Relaxed structures from a DFT study of the Σ3 (771)/(113)[1-10] asymmetric tilt grain boundary in fcc Ir

They can include metastable forms and reference structures, such as a clean host or a free molecule. Learned potentials proposed many of the starting structures, and made any amorphous part.

One form of the boundary (Ir67), relaxed in r2SCAN:
67
Lattice="2.7188 0 0 -1.3594 13.5259 0.001 -1.3594 1.5855 26.2759" pbc="T T T"
Ir 0.68 4.845 0.235
Ir 0.68 1.02 0.586
Ir -0.68 10.734 0.922
Ir -0.68 6.88 1.348
Ir 2.039 3.068 1.8
Ir 0.68 12.797 2.116
Ir 0.68 8.948 2.436
Ir 0.68 5.089 2.954
Ir 0.68 1.323 3.318
Ir -0.68 10.994 3.606
Ir -0.68 7.131 3.987
Ir 2.039 3.395 4.624
Ir 0.68 13.032 4.791
Ir 0.68 9.16 5.122
Ir 0.68 1.556 5.999
Ir 0.68 6.573 6.169
Ir -0.68 11.171 6.277
Ir 0.68 4.064 7.074
Ir -0.68 8.597 7.374
Ir 0.68 13.18 7.447
Ir -0.68 6.076 8.421
Ir 0.68 10.623 8.546
Ir 0.68 1.649 8.593
Ir -0.68 3.699 9.552
Ir 0.68 8.151 9.658
Ir -0.68 12.68 9.728
Ir 2.039 1.218 10.843
Ir 0.68 5.721 10.789
Ir -0.68 10.207 10.846
Ir 0.68 3.276 11.921
Ir -0.68 7.754 11.979
Ir 0.68 12.253 12.025
Ir 0.68 0.794 13.138
Ir -0.68 5.31 13.11
Ir 0.68 9.803 13.166
Ir -0.68 2.86 14.251
Ir 0.68 7.359 14.297
Ir -0.68 11.838 14.355
Ir 0.68 4.906 15.43
Ir -2.039 13.895 15.433
Ir -0.68 9.392 15.487
Ir 0.68 2.433 16.548
Ir -0.68 6.962 16.618
Ir 0.68 11.414 16.723
Ir -0.68 4.491 17.73
Ir -0.68 13.465 17.683
Ir 0.68 9.037 17.854
Ir -0.68 1.934 18.828
Ir 0.68 6.517 18.902
Ir -0.68 11.05 19.201
Ir 0.68 3.942 19.999
Ir -0.68 8.541 20.107
Ir -0.68 13.557 20.277
Ir -0.68 5.953 21.154
Ir -0.68 2.081 21.485
Ir -2.039 11.719 21.652
Ir 0.68 7.982 22.289
Ir 0.68 4.12 22.669
Ir -0.68 13.79 22.958
Ir -0.68 10.025 23.321
Ir -0.68 6.165 23.84
Ir -0.68 2.316 24.16
Ir -2.039 12.046 24.476
Ir 0.68 8.233 24.927
Ir 0.68 4.379 25.354
Ir -0.68 14.094 25.689
Ir -0.68 10.269 26.041

One form of the boundary (Ir65), relaxed in r2SCAN:
65
Lattice="2.7188 0 0 -1.3594 13.5259 -0.0019 -1.3594 -0.2292 25.2996" pbc="T T T"
Ir 0 11.597 0.24
Ir 0 7.787 0.619
Ir 0 3.965 0.9
Ir 0 0.131 1.339
Ir 1.359 9.829 1.803
Ir 1.359 6.007 2.078
Ir 1.359 2.151 2.447
Ir 0 11.937 2.921
Ir 0 8.102 3.409
Ir 0 4.145 3.564
Ir 0 0.496 4.066
Ir 1.359 10.279 4.525
Ir 1.359 6.036 4.691
Ir 1.359 2.534 5.229
Ir 0 12.344 5.676
Ir 1.359 8.083 5.914
Ir 0 4.619 6.408
Ir 0 0.86 6.839
Ir 0 10.027 6.954
Ir 1.359 2.934 7.998
Ir 0 7.446 8.032
Ir -1.359 12.027 8.07
Ir 0 5.028 9.074
Ir 1.359 0.519 9.198
Ir -1.359 9.515 9.216
Ir 0 2.56 10.333
Ir 1.359 7.032 10.324
Ir 0 11.556 10.345
Ir 1.359 4.608 11.449
Ir 0 0.091 11.492
Ir 0 9.09 11.53
Ir 1.359 2.145 12.636
Ir 0 6.647 12.65
Ir -1.359 11.148 12.664
Ir 0 4.203 13.77
Ir 0 13.203 13.808
Ir -1.359 8.685 13.851
Ir 0 1.737 14.955
Ir -1.359 6.261 14.976
Ir 0 10.733 14.966
Ir 1.359 3.778 16.084
Ir -1.359 12.775 16.102
Ir 0 8.265 16.226
Ir 1.359 1.266 17.23
Ir 0 5.847 17.267
Ir -1.359 10.36 17.301
Ir 0 3.266 18.346
Ir 0 12.433 18.461
Ir 0 8.675 18.892
Ir -1.359 5.21 19.386
Ir 0 0.949 19.624
Ir -1.359 10.759 20.071
Ir -1.359 7.257 20.609
Ir -1.359 3.014 20.775
Ir 0 12.797 21.234
Ir 0 9.148 21.736
Ir 0 5.191 21.89
Ir 0 1.356 22.378
Ir -1.359 11.142 22.852
Ir -1.359 7.286 23.222
Ir -1.359 3.464 23.497
Ir 0 13.162 23.961
Ir 0 9.328 24.399
Ir 0 5.506 24.681
Ir 0 1.696 25.06

One form of the boundary (Ir67), relaxed in r2SCAN:
67
Lattice="2.7188 0 0 -1.3594 13.5259 -0.0048 0 6.3013 26.3824" pbc="T T T"
Ir 1.359 11.618 0.202
Ir 1.359 7.792 0.559
Ir 1.359 3.953 0.979
Ir 0 13.657 1.363
Ir 0 9.842 1.721
Ir 0 6.034 2.126
Ir 0 2.167 2.508
Ir 1.359 11.869 2.927
Ir 1.359 8.087 3.271
Ir 1.359 4.247 3.653
Ir 0 13.873 4.089
Ir 0 10.125 4.406
Ir 0 6.319 4.808
Ir 0 2.418 5.165
Ir 1.359 8.427 5.958
Ir 1.359 12.878 6.243
Ir 1.359 4.484 6.31
Ir 0 10.633 7.026
Ir 1.359 1.812 7.367
Ir 0 6.543 7.462
Ir 0 3.914 8.545
Ir 0 12.928 8.543
Ir 1.359 8.65 8.563
Ir 1.359 5.998 9.714
Ir 1.359 14.996 9.692
Ir 0 10.566 9.778
Ir 1.359 3.535 10.854
Ir 0 8.065 10.858
Ir 1.359 12.59 10.872
Ir 0 5.592 12.027
Ir 0 14.636 12.041
Ir 1.359 10.121 12.055
Ir 1.359 7.642 13.174
Ir 0 12.176 13.21
Ir 1.359 16.672 13.188
Ir 1.359 5.182 14.343
Ir 0 9.697 14.33
Ir 1.359 14.226 14.357
Ir 0 7.228 15.513
Ir 1.359 11.753 15.526
Ir 0 16.283 15.53
Ir 1.359 9.252 16.606
Ir 0 4.822 16.693
Ir 0 13.82 16.671
Ir 1.359 6.89 17.841
Ir 0 11.168 17.822
Ir 1.359 15.904 17.84
Ir 1.359 13.275 18.923
Ir 0 18.006 19.018
Ir 1.359 9.185 19.358
Ir 0 6.94 20.142
Ir 0 15.334 20.074
Ir 0 11.391 20.427
Ir 1.359 17.4 21.22
Ir 1.359 13.499 21.577
Ir 1.359 9.693 21.978
Ir 1.359 5.945 22.296
Ir 0 15.571 22.731
Ir 0 11.73 23.113
Ir 0 7.949 23.457
Ir 1.359 17.651 23.876
Ir 1.359 13.784 24.259
Ir 1.359 9.976 24.664
Ir 1.359 6.16 25.022
Ir 0 15.865 25.406
Ir 0 12.026 25.826
Ir 0 8.2 26.183
